Relaxed structures from a DFT study of the etch step (*Ge)(*GeH)(*Si)Si(OH) + H2O(g) + H2O(g) → (*GeH)(*Si)Si(OH)2 + *GeH + H2O(g) (H2O breaking the Si-Ge back bond, with a second H2O as the proton's relay) on Si0.5Ge0.5(100)-(2×1), with one H on each dimer atom

They can include metastable forms, forms that only their symmetry keeps from distorting, and reference structures, such as a clean host or a free molecule. Many lattices were held, and may come from another functional. Learned potentials proposed many of the starting structures, and made any amorphous part.

A slab (28 Ge, 26 H, 2 O and 28 Si atoms), relaxed in r2SCAN+rVV10 with the first 32 atoms held:
84
Lattice="11.0667 0 0 0 11.0667 0 0 0 27.5" pbc="T T F"
H 3.598 0.842 6.015
H 9.121 0.841 6.005
H 4.704 1.916 6.021
H 10.257 1.954 6.036
H 0.807 3.582 6.037
H 6.372 3.599 6.017
H 1.93 4.685 6.029
H 7.483 4.721 6.046
H 9.133 6.326 6.044
H 3.584 6.371 6
H 4.724 7.489 6.036
H 10.237 7.505 6.044
H 0.831 9.102 6.049
H 6.342 9.119 6.042
H 1.928 10.234 6.017
H 7.467 10.225 6.018
Ge 2.767 0 6.959
Ge 8.3 0 6.959
Si 0 2.767 6.959
Ge 5.533 2.767 6.959
Ge 2.767 5.533 6.959
Si 8.3 5.533 6.959
Si 0 8.3 6.959
Si 5.533 8.3 6.959
Si 1.383 1.383 8.343
Ge 6.917 1.383 8.343
Si 4.15 4.15 8.343
Ge 9.683 4.15 8.343
Si 1.383 6.917 8.343
Si 6.917 6.917 8.343
Ge 4.15 9.683 8.343
Ge 9.683 9.683 8.343
Si 2.727 2.804 9.666
Si 0.02 5.525 9.698
Ge 5.537 5.538 9.728
Ge 2.768 8.28 9.743
Si 8.255 8.294 9.701
Si 5.559 11.023 9.723
Ge 11.064 0.051 9.763
Ge 8.333 2.755 9.794
Ge 4.127 1.371 10.973
Ge 9.633 6.887 11.032
Si 1.413 9.711 11.047
Si 1.329 4.121 11.083
Si 6.945 4.187 11.08
Si 9.714 1.409 11.232
Ge 4.176 6.924 11.24
Ge 6.903 9.631 11.21
Ge 5.552 2.767 12.338
Ge 0 8.338 12.344
Si 2.786 11.053 12.362
Ge 2.662 5.494 12.531
Si 8.25 5.538 12.459
Ge 8.335 0.008 12.636
Si 0.053 2.766 12.573
Si 5.554 8.257 12.74
Si 1.487 1.304 13.817
Ge 4.11 4.029 13.79
Ge 6.828 1.461 13.943
Ge 9.668 4.22 13.888
Ge 1.313 7.009 13.908
Si 9.836 9.67 13.874
Si 4.099 9.788 13.859
Si 7.029 6.825 14.043
H 5.075 5.031 14.444
Si 4.997 0.481 15.13
Si 10.563 6.087 15.121
Ge 8.893 7.891 15.118
Ge 2.277 8.895 15.133
Si 0.536 10.626 15.066
Ge 3.265 2.21 15.156
Ge 7.902 3.213 15.258
Si 6.75 5.274 15.909
H 5.35 0.076 16.521
H 10.89 5.704 16.533
H 0.165 11.031 16.454
H 2.823 2.602 16.58
H 8.506 2.623 16.559
H 8.548 8.312 16.561
H 2.659 8.531 16.585
O 5.289 5.197 16.675
H 8.644 5.729 17.126
O 7.685 5.765 17.191
H 5.394 5.31 17.627
